Relaxed structures from a DFT study of the aqueous cleavage of the Y-O bond of YCl2(H2O)-OY(OH)2(H2O) (a cluster model of Y2O3) by HF2⁻; 3 further explicit waters

They can include metastable forms and fragments. Learned potentials proposed many of the starting structures.

The reactants' complex (2 Cl, 2 F, 13 H, 8 O and 2 Y atoms, charge -1, singlet), relaxed in B3LYP-D4 in a continuum of water:
27
pbc="F F F"
O 1.121 -1.488 -3.451
Y 0.476 -0.836 -1.518
O 1.899 -1.021 0.134
O -0.695 -2.85 -1.2
O -1.23 0.138 -0.43
Y -1.086 0.632 1.765
O -1.394 2.83 0.943
Cl -3.596 -0.076 2.14
Cl -0.796 1.526 4.254
F -1.314 -3.387 1.139
F 0.749 3.172 -0.373
O 1.194 1.246 1.36
O 0.922 1.394 -2.17
O -0.031 -1.416 1.996
H 0.796 -1.492 -4.359
H 2.789 -1.399 0.138
H -0.362 -3.651 -1.631
H -0.968 -3.113 -0.243
H -1.534 3.558 1.567
H -0.587 3.078 0.384
H -1.918 0.593 -0.935
H 1.187 1.995 0.707
H 1.641 0.477 0.909
H 1.666 1.597 -2.755
H 0.865 2.14 -1.488
H -0.573 -2.228 1.7
H 0.78 -1.419 1.418

The products' complex (2 Cl, 2 F, 13 H, 8 O and 2 Y atoms, charge -1, singlet), relaxed in B3LYP-D4 in a continuum of water:
27
pbc="F F F"
O 0.178 -3.542 2.009
Y -0.301 -1.813 0.861
O 0.408 -0.206 2.542
O -1.964 -0.067 0.801
O 1.451 -1.208 -0.332
Y 0.851 2.667 -0.505
O 2.499 1.1 0.251
Cl 1.825 4.628 1.004
Cl -1.298 3.857 -1.487
F -0.314 1.959 1.239
F 2.121 3.156 -2.13
O 0.235 0.727 -1.731
O -2.267 -0.379 -1.896
O -1.544 -2.607 -0.78
H -0.292 -4.167 2.575
H 0.272 0.702 2.17
H -1.497 0.792 0.949
H -2.3 -0.022 -0.124
H 2.007 -1.837 -0.812
H 2.736 1.145 1.19
H 2.186 0.148 0.083
H -0.698 0.441 -1.88
H 0.695 -0.073 -1.348
H -2.978 -0.421 -2.552
H -2.045 -1.33 -1.619
H 1.34 -0.257 2.805
H -1.307 -3.396 -1.286

An intermediate (2 Cl, 2 F, 13 H, 8 O and 2 Y atoms, charge -1, singlet), relaxed in B3LYP-D4 in a continuum of water:
27
pbc="F F F"
O -1.747 0.646 3.061
Y -0.424 -0.07 1.596
O 1.177 1.681 1.417
O 1.343 -1.095 0.292
O -1.273 0.821 -0.273
Y -0.206 1.449 -2.176
O -0.362 -0.894 -2.754
Cl 1.112 1.484 -4.533
Cl -2.679 1.76 -3.269
F -0.08 3.545 -1.864
F -0.165 -2.785 -1.061
O 1.726 1.14 -1.048
O -1.409 -2.147 1.04
O 0.915 -1.095 3.321
H -2.27 0.907 3.825
H 0.847 2.583 1.549
H 1.618 -0.353 -0.325
H 0.924 -1.788 -0.279
H 0.07 -1.19 -3.569
H -0.3 -1.661 -2.103
H -2.238 0.81 -0.349
H 2.579 1.384 -1.432
H 0.896 -0.76 4.231
H -1.008 -2.481 0.171
H -2.373 -2.18 0.939
H 1.489 1.623 0.447
H 1.839 -1.336 3.145

An intermediate (2 Cl, 2 F, 13 H, 8 O and 2 Y atoms, charge -1, singlet), relaxed in B3LYP-D4 in a continuum of water:
27
pbc="F F F"
O -0.944 1.859 1.052
Y 0.807 0.527 1.226
O 1.882 2.055 -0.274
O 2.971 -0.621 1.13
O 0.508 -0.772 -0.618
Y -0.617 -0.162 -2.484
O -2.031 1.201 -1.152
Cl 0.985 -1.659 -4.016
Cl -2.084 0.683 -4.588
F -1.992 -1.779 -2.023
F 0.676 1.596 -2.496
O -2.499 -2.075 0.536
O -0.543 -1.206 2.138
O 1.52 1.07 3.194
H -0.896 2.819 1.153
H 2.836 1.932 -0.392
H 3.32 -0.884 0.264
H 3.729 -0.269 1.623
H -2.925 0.875 -0.973
H -2.729 -3.006 0.672
H 0.524 -1.728 -0.47
H 1.472 1.932 -1.181
H -2.305 -1.99 -0.436
H -1.273 -1.553 1.549
H -1.635 1.499 -0.244
H -0.941 -1.058 3.009
H 2.182 0.715 3.8

An intermediate (2 Cl, 2 F, 13 H, 8 O and 2 Y atoms, charge -1, singlet), relaxed in B3LYP-D4 in a continuum of water:
27
pbc="F F F"
O -1.105 2.012 1.105
Y 0.513 0.533 1.44
O 1.704 1.904 -0.174
O 2.537 -0.854 1.386
O 0.327 -0.762 -0.718
Y -1.097 0.149 -2.567
O -2.383 1.12 -0.875
Cl -2.775 -1.944 -2.178
Cl 0.678 -1.226 -4.005
F -2.16 0.916 -4.202
F 0.206 1.837 -2.293
O -0.821 -2.88 0.269
O -0.824 -1.078 2.137
O 1.375 1.343 3.231
H -0.897 2.947 0.972
H 2.6 1.616 -0.408
H 3.35 -0.516 1.793
H 2.819 -1.314 0.58
H -3.144 0.628 -0.533
H -0.016 -1.669 -0.423
H 1.21 -0.92 -1.094
H 1.189 1.921 -1.027
H -1.633 -2.788 -0.264
H -0.975 -1.299 3.065
H -1.884 1.521 -0.046
H -0.939 -2.275 1.074
H 2.142 1.079 3.755
